Relaxed structures from a DFT study of these cases:
- an O vacancy with 2 N in place of 2 O beside it near the interface of amorphous Al2O3 on amorphous InGa3Zn2O8
- an O vacancy near the interface of amorphous Al2O3 on amorphous InGa3Zn2O8

They can include metastable forms and reference structures, such as a clean host or a free molecule. Learned potentials proposed many of the starting structures, and made any amorphous part.

A periodic cell (Al52Ga30In10N2O155Zn20), relaxed in r2SCAN:
269
Lattice="11 0 0 0 11 0 0 0 25.3497" pbc="T T T"
Ga 8.348 3.9 0.23
O 7.854 9.373 0.225
O 0.268 9.899 0.281
In 2.499 3.895 0.436
Zn 7.556 0.326 0.715
Zn 3.593 0.668 0.679
O 5.6 7.191 0.742
Ga 9.572 9.083 0.924
Ga 5.528 5.23 0.955
Ga 3.42 7.334 1
O 5.78 3.187 1.2
O 3.67 5.463 1.157
O 8.94 5.452 1.169
O 1.498 7.722 1.197
In 10.972 6.184 1.256
O 8.961 2.811 1.61
O 2.974 2.278 1.671
Zn 10.906 2.849 1.698
O 3.282 10.085 1.714
O 0.348 0.971 1.768
Zn 1.427 9.708 1.898
O 8.972 10.549 2.131
O 6.263 0.345 2.186
O 0.774 4.442 2.317
O 9.852 7.794 2.326
Ga 6.034 2.094 2.611
O 6 5.496 2.794
Zn 8.292 6.398 2.773
O 3.914 7.802 2.777
O 7.249 7.987 3.106
Ga 10.273 0.363 3.169
Zn 8.682 3.687 3.265
Ga 5.61 7.276 3.319
Ga 3.842 9.837 3.433
Ga 2.815 1.997 3.452
In 7.278 10.002 3.468
O 0.374 9.823 3.605
O 4.636 2.541 3.845
O 0.926 6.695 3.849
O 7.273 2.466 3.931
Zn 4.762 4.576 3.903
Ga 10.703 8.062 3.957
O 2.873 0.326 4.12
Ga 1.245 4.789 4.069
O 10.005 1.86 4.277
O 8.715 5.237 4.314
Zn 2.771 7.11 4.302
O 5.407 9.718 4.381
O 1.741 2.924 4.576
O 3.086 5.191 4.664
O 8.68 10.674 4.901
O 2.932 8.883 5.023
Zn 1.611 10.339 5.125
Ga 8.306 1.518 5.189
O 5.149 7.178 5.154
Ga 5.484 2.44 5.536
O 5.894 4.248 5.625
O 10.038 7.989 5.636
O 0.506 4.688 5.814
Zn 10.691 2.899 5.868
O 6.627 1.091 6.021
Ga 4.594 8.802 5.954
In 7.807 4.967 6.218
Zn 4.791 5.835 6.426
O 8.735 2.847 6.497
In 2.437 3.85 6.51
Zn 10.74 6.317 6.596
O 4.033 2.404 6.696
In 9.146 9.575 6.679
O 0.597 10.276 6.704
O 4.513 10.4 6.964
O 7.112 9.154 7.189
Ga 6.294 10.781 7.307
O 0.956 2.469 7.448
O 9.191 5.708 7.499
O 1.338 7.031 7.466
O 3.619 5.066 7.746
O 6.31 5.979 7.662
Zn 1.49 0.591 7.774
O 4.214 7.996 7.774
Ga 0.884 8.727 7.782
O 8.938 0.267 8.025
Ga 4.446 1.877 8.398
In 8.07 2.19 8.489
O 10.137 8.855 8.467
O 6.141 1.141 8.614
Zn 2.874 6.663 8.716
Ga 3.859 9.743 8.654
In 6.184 7.803 8.756
O 3.15 0.703 8.868
Ga 5.481 4.798 8.963
O 2.048 9.46 8.96
O 7.157 3.967 9.091
Ga 0.396 2.722 9.226
Zn 8.785 5.115 9.278
O 9.683 3.211 9.573
O 4.521 3.252 9.606
O 5.489 9.668 9.585
O 0.31 0.849 9.68
Ga 9.642 10.913 9.743
O 1.632 3.932 9.879
Ga 9.529 7.91 9.911
O 4.88 6.229 10.012
O 7.798 7.348 9.954
Zn 1.973 0.025 10.39
O 10.081 6.234 10.358
Zn 6.319 0.209 10.466
O 8.234 0.968 10.487
O 2.14 6.87 10.626
Ga 3.141 3.299 10.795
O 9.832 9.474 10.969
In 0.727 5.383 11.198
O 3.05 9.802 11.369
O 2.468 1.74 11.518
In 9.129 2.578 11.672
Zn 7.808 6.406 11.717
Ga 4.468 6.309 11.824
O 5.347 1.022 11.909
Ga 2.228 8.275 11.861
O 3.759 4.499 12.097
O 8.107 4.565 12.091
O 10.932 3.604 12.154
O 6.07 7.007 12.402
Zn 3.753 0.166 12.601
O 10.341 1.019 12.749
Ga 1.088 1.505 12.788
Ga 9.883 9.151 12.826
O 3.47 7.42 12.978
O 8.505 7.893 12.963
O 0.651 8.338 12.958
O 0.914 5.653 13.3
Ga 6.342 1.511 13.353
O 2.005 0.063 13.523
Ga 6.751 8.318 13.546
N 8.041 2.264 13.568
Zn 3.389 3.795 13.772
Al 8.118 4.15 13.785
O 6.587 10.123 13.789
Al 0.269 4.128 13.89
O 1.547 2.838 13.979
Al 0.787 7.1 14.261
O 9.696 10.069 14.408
Ga 9.354 1.011 14.515
O 9.665 4.31 14.625
O 7.439 5.524 14.743
Al 3.764 7.498 14.799
N 5.376 1.416 14.934
O 4.176 5.672 14.965
O 5.767 7.617 15.07
O 3.398 9.298 15.093
O 10.356 7.292 15.239
Al 2.036 10.478 15.158
O 2.117 6.886 15.349
Al 6.398 10.926 15.365
Al 5.835 5.782 15.605
Al 8.817 6.448 15.622
O 10.572 2.034 15.732
O 3.259 3.458 15.653
O 0.886 4.338 15.821
O 8.061 0.367 15.928
Al 1.504 2.545 15.852
Al 2.576 5.209 15.92
Al 9.951 9.002 15.871
O 8.29 8.166 16.034
O 0.682 9.655 16.027
O 2.26 0.966 16.071
Al 4.814 2.666 16.142
Al 9.861 3.628 16.39
O 5.846 4.117 16.417
O 5.762 9.793 16.53
Al 6.626 8.206 16.718
Al 4.096 9.351 16.742
O 8.178 2.906 16.932
O 9.025 5.229 16.925
O 4.121 7.645 17.052
O 6.695 6.364 17.16
Al 7.353 4.447 17.328
Al 8.04 1.241 17.461
O 2.934 10.204 17.634
O 4.369 1.96 17.675
O 2.642 5.336 17.662
O 1.605 2.605 17.791
Al 1.169 9.64 17.767
Al 2.75 1.037 17.921
O 10.264 9.14 18.134
O 10.4 3.503 18.19
Al 2.935 7.015 18.186
O 6.614 0.646 18.325
O 1.47 7.984 18.253
Al 1.277 4.369 18.396
O 6.942 8.549 18.442
O 9.448 0.856 18.475
O 0.976 0.242 18.587
Al 0.005 1.841 18.571
O 0.19 5.756 18.597
Al 7.32 6.845 18.916
Al 9.529 5.087 18.962
Al 10.819 7.466 18.971
O 7.581 4.79 19.064
O 9.063 6.884 19.109
Al 5.207 1.577 19.213
Al 9.536 10.282 19.346
Al 6.462 10.079 19.353
O 3.462 0.949 19.681
O 4.815 9.363 19.653
O 3.531 6.824 19.814
O 6.039 2.927 20.136
O 1.96 4.268 20.107
O 6.035 6.454 20.082
O 8.035 10.098 20.22
O 0.553 1.923 20.271
Al 1.079 0.167 20.482
Al 6.225 4.714 20.521
O 5.786 0.476 20.619
Al 4.992 7.845 20.65
O 2.189 9.754 20.599
O 9.865 4.707 20.679
O 0.268 7.51 20.691
Al 3.872 10.486 20.681
O 10.52 10.356 20.777
Al 3.021 5.517 20.856
Al 1.387 3.044 21.278
O 4.449 4.615 21.403
Al 6.645 1.826 21.484
Al 0.119 5.843 21.549
Al 1.812 8.165 21.544
O 6.336 8.579 21.632
O 3.675 8.217 21.9
Al 7.689 9.578 21.885
O 8.327 2.353 21.974
O 7.262 4.892 22.03
O 1.875 6.266 21.96
Al 8.948 4.223 22.151
O 1.094 0.418 22.28
O 2.767 2.458 22.272
O 0.484 3.993 22.416
O 4.001 10.939 22.491
Al 10.706 10.192 22.594
Al 4.209 3.405 22.676
O 9.178 9.066 22.717
O 7.182 0.106 22.849
O 9.844 6.042 22.771
O 5.699 2.468 22.851
O 0.897 8.845 23.044
Al 2.567 0.827 23.055
Al 6.644 5.775 23.447
O 5.067 6.392 23.45
Al 8.517 1.364 23.463
Al 4.281 7.916 23.497
Al 5.458 10.805 23.534
Al 9.309 7.484 23.552
O 10.02 0.483 23.88
O 9.307 3.773 23.949
Al 0.072 3.973 24.09
O 7.644 7.117 24.054
O 5.445 9.148 24.163
O 4.095 3.496 24.436
O 2.946 8.017 24.643
O 2.145 0.555 24.708
Al 5.75 2.6 24.771
O 6.686 4.586 24.829
Al 1.118 8.392 24.785
O 5.166 0.869 24.907
O 7.574 1.918 24.87
O 0.958 5.172 25.009
O 10.329 7.704 24.992
O 0.545 2.597 25.095
Al 6.639 8.198 25.079
Al 0.435 0.752 25.239

A periodic cell (Al52Ga30In10N2O155Zn20), relaxed in r2SCAN:
269
Lattice="11 0 0 0 11 0 0 0 25.3497" pbc="T T T"
Ga 8.362 3.888 0.222
O 7.854 9.37 0.229
O 0.272 9.908 0.279
In 2.511 3.903 0.419
Zn 7.545 0.323 0.7
Zn 3.595 0.687 0.676
O 5.636 7.193 0.772
Ga 5.542 5.232 0.949
Ga 9.576 9.094 0.921
Ga 3.414 7.335 0.998
O 5.774 3.188 1.2
O 3.682 5.469 1.152
O 8.941 5.452 1.158
In 10.968 6.192 1.244
O 1.5 7.73 1.201
O 8.981 2.814 1.608
O 2.968 2.295 1.672
Zn 10.927 2.861 1.689
O 3.271 10.108 1.713
O 0.351 0.978 1.772
Zn 1.418 9.733 1.9
O 8.972 10.561 2.121
O 6.258 0.354 2.177
O 0.762 4.464 2.325
O 9.853 7.801 2.328
Ga 6.035 2.1 2.613
O 6.007 5.491 2.793
Zn 8.294 6.404 2.756
O 3.918 7.818 2.762
O 7.26 7.986 3.141
Ga 10.26 0.385 3.17
Zn 8.695 3.695 3.256
Ga 5.614 7.275 3.292
Ga 3.833 9.86 3.426
In 7.272 10.009 3.446
Ga 2.804 2.009 3.451
O 0.36 9.84 3.608
O 4.632 2.537 3.849
O 7.281 2.479 3.921
Zn 4.754 4.572 3.881
O 0.926 6.717 3.88
Ga 10.7 8.079 3.957
O 2.858 0.342 4.126
Ga 1.237 4.808 4.069
O 10.006 1.876 4.298
O 8.73 5.25 4.304
Zn 2.785 7.122 4.28
O 5.401 9.745 4.367
O 1.734 2.938 4.582
O 3.083 5.2 4.646
O 8.668 10.698 4.873
O 2.921 8.899 5.005
O 5.133 7.192 5.133
Zn 1.597 10.346 5.125
Ga 8.297 1.541 5.194
Ga 5.465 2.446 5.546
O 5.885 4.253 5.604
O 10.05 8.022 5.654
O 0.502 4.708 5.819
Zn 10.674 2.93 5.889
Ga 4.59 8.832 5.924
O 6.624 1.114 6.028
In 7.799 4.983 6.189
Zn 4.791 5.83 6.397
O 8.718 2.885 6.504
In 2.435 3.859 6.494
Zn 10.726 6.33 6.583
In 9.123 9.611 6.644
O 4.034 2.434 6.725
O 0.571 10.311 6.706
O 4.509 10.435 6.938
O 7.103 9.181 7.178
Ga 6.278 10.816 7.324
O 0.958 2.521 7.487
O 9.169 5.741 7.485
O 6.31 5.964 7.635
O 1.253 7.066 7.554
O 3.591 5.095 7.72
O 4.194 8.039 7.718
Zn 1.483 0.633 7.761
Ga 0.833 8.78 7.805
O 8.916 0.312 7.957
Ga 4.432 1.946 8.447
In 8.064 2.216 8.505
O 10.079 8.968 8.539
O 6.128 1.19 8.627
Zn 2.883 6.721 8.628
Ga 3.844 9.781 8.621
In 6.175 7.818 8.692
O 3.15 0.732 8.85
O 2.036 9.495 8.947
Ga 5.477 4.831 8.989
O 7.155 3.999 9.173
Ga 0.405 2.743 9.271
Zn 8.814 5.106 9.251
O 5.492 9.691 9.532
O 9.674 3.195 9.598
Ga 9.661 10.827 9.642
O 0.297 0.846 9.662
O 4.473 3.318 9.652
O 4.877 6.368 9.887
O 7.75 7.313 9.967
Ga 9.475 7.911 9.952
O 1.611 3.906 10.067
O 10.103 6.249 10.305
Zn 1.994 0.112 10.374
O 8.259 0.883 10.442
Zn 6.328 0.203 10.452
O 2.255 6.945 10.714
Ga 3.189 3.355 10.996
O 9.769 9.451 11.007
In 0.701 5.422 11.246
O 3.076 9.858 11.311
O 2.509 1.728 11.587
Ga 4.046 6.567 11.554
In 9.219 2.318 11.707
Zn 7.525 6.44 11.7
O 5.406 1.031 11.909
O 3.837 4.724 12.044
Ga 2.129 8.475 11.956
O 10.532 3.842 12.204
O 7.193 4.643 12.446
O 5.782 7.052 12.435
Zn 3.819 0.182 12.595
O 10.423 0.886 12.739
Ga 1.18 1.349 12.903
O 8.37 7.86 12.947
Ga 9.781 9.123 12.858
O 3.337 7.566 13.035
O 0.554 8.315 12.958
Zn 5.404 5.085 13.184
O 0.924 5.623 13.305
Ga 6.362 1.496 13.392
N 8.105 2.223 13.566
Ga 6.655 8.336 13.588
O 2.102 10.902 13.551
O 6.548 10.145 13.832
Al 0.182 4.128 13.898
Al 8.033 4.095 13.899
O 1.292 2.761 13.981
Al 0.84 7.069 14.258
O 9.672 10.021 14.453
Ga 9.366 0.97 14.606
O 9.587 4.428 14.678
Al 3.792 7.494 14.818
O 7.383 5.464 14.948
O 4.345 5.671 14.85
N 5.438 1.459 14.985
O 10.406 7.244 15.232
O 5.831 7.646 15.153
O 3.474 9.264 15.17
Al 2.114 10.42 15.234
O 2.183 6.793 15.327
Al 6.381 10.942 15.431
O 3.193 3.426 15.636
Al 8.892 6.348 15.639
O 10.487 1.997 15.797
Al 1.55 2.556 15.793
O 0.8 4.306 15.834
Al 2.593 5.08 15.802
Al 5.813 5.842 15.842
Al 10.001 8.938 15.9
O 8.055 0.347 15.967
O 0.722 9.592 16.03
O 2.238 0.947 16.062
Al 4.731 2.717 16.126
O 8.374 8.093 16.081
Al 9.889 3.627 16.437
O 5.764 4.16 16.594
O 5.802 9.781 16.607
Al 6.747 8.237 16.778
Al 4.15 9.286 16.831
O 8.159 2.915 16.937
O 9.047 5.22 17.023
O 4.139 7.556 17.043
O 6.713 6.412 17.298
Al 7.353 4.435 17.394
Al 8.048 1.252 17.484
O 2.639 5.284 17.578
O 2.939 10.182 17.617
O 4.358 1.923 17.656
O 1.594 2.573 17.788
Al 1.184 9.609 17.784
Al 2.744 1.03 17.905
Al 2.921 6.931 18.149
O 10.286 9.116 18.144
O 10.402 3.482 18.23
O 1.489 7.95 18.253
O 6.628 0.661 18.358
Al 1.3 4.338 18.366
O 9.459 0.843 18.484
O 7.034 8.587 18.506
O 0.985 0.212 18.588
Al 0.02 1.82 18.565
O 0.223 5.733 18.631
Al 9.553 5.068 18.988
Al 7.362 6.866 18.992
Al 10.845 7.442 18.994
O 7.599 4.768 19.128
Al 5.194 1.578 19.197
O 9.099 6.87 19.177
Al 6.483 10.099 19.395
Al 9.55 10.271 19.352
O 4.821 9.356 19.616
O 3.452 0.938 19.677
O 3.549 6.789 19.777
O 6.023 2.915 20.144
O 1.998 4.243 20.086
O 6.061 6.461 20.13
O 0.569 1.9 20.273
O 8.059 10.158 20.262
Al 1.103 0.151 20.478
Al 6.238 4.705 20.528
O 5.762 0.464 20.629
Al 4.993 7.844 20.629
O 2.214 9.738 20.603
O 9.888 4.687 20.708
O 0.289 7.499 20.711
Al 3.892 10.486 20.672
Al 3.039 5.501 20.842
O 10.549 10.327 20.775
Al 1.414 3.03 21.259
O 4.469 4.62 21.418
Al 6.639 1.814 21.479
Al 1.827 8.152 21.545
Al 0.145 5.823 21.564
O 6.334 8.621 21.606
O 3.693 8.186 21.889
Al 7.703 9.589 21.902
O 8.323 2.342 21.967
O 7.271 4.88 22.044
O 1.903 6.251 21.955
Al 8.943 4.192 22.145
O 1.106 0.402 22.282
O 2.79 2.438 22.262
O 0.54 3.987 22.417
O 4.006 10.916 22.499
Al 10.722 10.183 22.589
Al 4.219 3.396 22.671
O 9.19 9.063 22.726
O 9.885 6.03 22.801
O 7.187 0.106 22.866
O 5.707 2.457 22.855
O 0.91 8.836 23.049
Al 2.577 0.816 23.052
Al 8.525 1.368 23.463
Al 6.657 5.769 23.452
O 5.085 6.395 23.495
Al 4.289 7.912 23.494
Al 5.463 10.797 23.537
Al 9.33 7.478 23.552
O 10.028 0.488 23.879
O 9.323 3.748 23.936
O 7.659 7.115 24.045
Al 0.086 3.981 24.076
O 5.455 9.14 24.163
O 4.104 3.494 24.432
O 2.955 8.021 24.645
O 2.151 0.564 24.708
Al 5.757 2.597 24.769
O 6.7 4.579 24.832
Al 1.126 8.399 24.79
O 5.176 0.864 24.912
O 7.582 1.925 24.873
O 0.965 5.178 25.01
O 10.335 7.712 25.001
O 0.556 2.607 25.094
Al 6.65 8.188 25.073
Al 0.438 0.761 25.231

A periodic cell (Al52Ga30In10N2O155Zn20, charge +1, net moment 1 μB), relaxed in r2SCAN:
269
Lattice="11 0 0 0 11 0 0 0 25.3497" pbc="T T T"
O 7.856 9.378 0.217
Ga 8.329 3.906 0.273
O 0.281 9.912 0.283
In 2.515 3.901 0.436
Zn 7.507 0.31 0.645
Zn 3.622 0.668 0.685
O 5.6 7.196 0.715
Ga 5.537 5.242 0.949
Ga 9.579 9.101 0.919
Ga 3.435 7.343 0.995
O 8.951 5.469 1.135
O 5.817 3.207 1.195
O 3.679 5.469 1.157
O 1.512 7.733 1.196
In 10.986 6.201 1.252
O 8.996 2.828 1.626
O 3.001 2.283 1.667
Zn 10.935 2.868 1.705
O 3.291 10.089 1.718
O 0.374 0.99 1.776
Zn 1.438 9.701 1.902
O 8.979 10.558 2.121
O 6.265 0.356 2.169
O 0.797 4.463 2.307
O 9.853 7.798 2.315
Ga 6.039 2.101 2.605
O 6.008 5.508 2.788
Zn 8.294 6.397 2.754
O 3.926 7.805 2.775
O 7.256 7.991 3.091
Ga 10.277 0.374 3.151
Zn 8.704 3.675 3.292
Ga 5.619 7.284 3.328
Ga 2.816 1.999 3.444
Ga 3.85 9.849 3.436
In 7.283 10.009 3.438
O 0.367 9.827 3.597
O 4.637 2.551 3.835
O 7.271 2.471 3.932
Zn 4.756 4.587 3.883
O 0.917 6.704 3.852
Ga 10.69 8.071 3.952
O 2.876 0.334 4.128
Ga 1.249 4.799 4.064
O 9.996 1.858 4.275
O 8.719 5.248 4.308
Zn 2.764 7.121 4.281
O 5.417 9.725 4.379
O 1.739 2.933 4.564
O 3.087 5.204 4.667
O 8.65 10.675 4.91
O 2.931 8.887 5.016
Zn 1.602 10.337 5.111
Ga 8.294 1.516 5.188
O 5.164 7.183 5.158
Ga 5.47 2.453 5.527
O 5.88 4.259 5.616
O 10.026 7.995 5.635
O 0.496 4.684 5.805
Zn 10.682 2.898 5.854
Ga 4.593 8.802 5.945
O 6.616 1.117 6.035
In 7.791 4.978 6.201
Zn 4.772 5.837 6.418
O 8.726 2.852 6.495
In 2.425 3.853 6.5
Zn 10.712 6.306 6.569
O 4.017 2.407 6.688
In 9.109 9.571 6.675
O 0.553 10.283 6.676
O 4.496 10.4 6.957
O 7.079 9.151 7.195
Ga 6.275 10.787 7.283
O 0.936 2.461 7.437
O 9.168 5.714 7.496
O 1.302 7.021 7.451
Zn 1.489 0.589 7.717
O 6.293 5.971 7.663
Ga 0.835 8.719 7.735
O 3.607 5.063 7.75
O 4.19 7.987 7.761
O 8.875 0.261 8.045
Ga 4.413 1.868 8.387
In 8.033 2.197 8.474
O 10.101 8.85 8.465
O 6.108 1.129 8.616
Ga 3.827 9.73 8.63
Zn 2.835 6.666 8.689
In 6.156 7.795 8.754
O 3.113 0.699 8.856
O 2.01 9.461 8.894
Ga 5.445 4.795 8.95
O 7.122 3.961 9.111
Ga 0.356 2.712 9.205
Zn 8.745 5.11 9.258
O 4.497 3.24 9.603
O 9.646 3.204 9.579
O 5.429 9.638 9.603
O 0.246 0.855 9.689
Ga 9.59 10.909 9.751
O 1.589 3.925 9.866
Ga 9.491 7.906 9.908
O 4.865 6.234 10.008
O 7.758 7.359 9.98
Zn 1.871 10.979 10.317
Zn 6.29 0.178 10.413
O 9.998 6.221 10.411
O 8.187 0.957 10.531
O 2.071 6.857 10.597
Ga 3.106 3.31 10.77
O 9.815 9.471 10.975
In 0.68 5.369 11.182
O 2.944 9.771 11.306
O 2.457 1.732 11.491
In 9.101 2.574 11.68
Zn 7.82 6.37 11.732
Ga 4.482 6.32 11.812
Ga 2.177 8.235 11.84
O 5.316 0.905 11.929
O 10.929 3.575 12.15
O 3.731 4.521 12.067
O 8.073 4.503 12.143
O 6.081 7.008 12.421
Zn 3.639 0.154 12.453
O 10.326 1.038 12.771
Ga 1.075 1.532 12.76
Ga 9.885 9.157 12.832
O 3.467 7.432 12.947
O 8.497 7.908 12.979
O 0.632 8.334 12.971
Ga 6.433 1.187 13.309
O 0.862 5.657 13.295
O 1.99 0.079 13.513
N 7.996 2.173 13.649
Ga 6.768 8.324 13.562
Zn 3.358 3.864 13.747
Al 8.087 4.089 13.837
Al 0.262 4.117 13.884
O 6.648 10.195 13.869
O 1.56 2.844 13.97
Al 0.754 7.097 14.272
O 9.702 10.068 14.421
Ga 9.421 1.002 14.554
O 9.659 4.196 14.623
O 7.46 5.524 14.753
Al 3.759 7.512 14.767
N 5.593 1.466 15.047
O 4.186 5.69 14.951
O 5.779 7.641 15.066
O 3.423 9.311 15.089
Al 2.054 10.49 15.15
O 2.117 6.896 15.325
O 10.344 7.307 15.278
Al 6.568 10.888 15.523
O 3.29 3.467 15.623
Al 5.848 5.801 15.592
Al 8.793 6.49 15.667
O 10.625 2.006 15.772
Al 1.529 2.542 15.846
O 0.903 4.342 15.802
Al 2.574 5.229 15.913
Al 9.958 9.031 15.918
O 8.186 0.339 16.041
O 2.356 0.986 16.041
O 8.27 8.21 16.045
O 0.701 9.684 16.026
Al 4.811 2.739 16.215
Al 9.888 3.617 16.396
O 5.874 4.135 16.41
O 5.768 9.778 16.564
Al 6.617 8.186 16.764
Al 4.098 9.338 16.754
O 8.193 2.906 16.94
O 9.052 5.227 16.914
O 6.726 6.361 17.15
O 4.139 7.633 17.051
Al 7.385 4.46 17.332
Al 8.081 1.268 17.548
O 2.664 5.336 17.65
O 2.945 10.214 17.625
O 4.391 1.981 17.704
O 1.637 2.611 17.778
Al 1.186 9.652 17.767
Al 2.77 1.041 17.937
O 10.272 9.157 18.113
O 10.43 3.51 18.189
Al 2.949 7.014 18.194
O 1.486 7.994 18.25
O 6.626 0.636 18.321
Al 1.305 4.374 18.403
O 9.483 0.886 18.536
O 6.948 8.525 18.476
O 1 0.255 18.578
Al 0.038 1.851 18.579
O 0.219 5.766 18.575
Al 9.562 5.096 18.949
Al 7.34 6.829 18.957
Al 10.842 7.468 18.973
O 7.612 4.79 19.064
O 9.087 6.889 19.091
Al 5.23 1.572 19.248
Al 6.462 10.053 19.395
Al 9.557 10.29 19.361
O 4.797 9.341 19.621
O 3.462 0.95 19.685
O 3.539 6.815 19.816
O 1.979 4.276 20.109
O 6.034 6.416 20.084
O 6.09 2.88 20.179
O 8.056 10.129 20.221
O 0.588 1.931 20.27
Al 1.106 0.173 20.487
Al 6.231 4.673 20.542
O 5.764 0.434 20.601
Al 5.004 7.835 20.637
O 2.201 9.754 20.595
O 9.9 4.739 20.666
O 0.277 7.503 20.698
Al 3.892 10.478 20.68
O 10.55 10.352 20.78
Al 3.041 5.518 20.873
Al 1.417 3.047 21.282
O 4.465 4.597 21.398
Al 6.698 1.715 21.564
Al 0.143 5.844 21.568
Al 1.824 8.179 21.55
O 6.375 8.588 21.554
O 3.693 8.226 21.89
Al 7.692 9.624 21.898
O 8.375 2.388 21.95
O 7.286 4.905 22.029
O 1.893 6.272 21.973
Al 8.964 4.245 22.108
O 1.107 0.434 22.281
O 2.785 2.465 22.282
O 0.497 3.995 22.41
O 4.003 10.942 22.491
Al 10.712 10.222 22.606
Al 4.236 3.398 22.681
O 9.185 9.094 22.733
O 7.111 0.143 22.772
O 9.85 5.995 22.812
O 5.725 2.474 22.863
O 0.903 8.861 23.043
Al 2.58 0.832 23.059
Al 6.654 5.789 23.436
O 5.074 6.394 23.417
Al 9.322 7.491 23.547
Al 4.286 7.917 23.491
Al 5.465 10.812 23.523
Al 8.764 1.731 23.564
O 10.076 0.566 23.91
O 9.337 3.612 23.936
O 7.652 7.133 24.033
Al 0.107 3.982 24.089
O 5.463 9.146 24.133
O 4.117 3.5 24.442
O 2.955 8.025 24.638
O 2.175 0.557 24.714
Al 5.766 2.6 24.767
O 6.713 4.609 24.82
Al 1.129 8.407 24.784
O 5.203 0.862 24.92
O 7.59 1.956 24.884
O 0.966 5.195 25
O 10.341 7.718 24.985
O 0.603 2.622 25.105
Al 6.648 8.204 25.065
Al 0.476 0.766 25.257
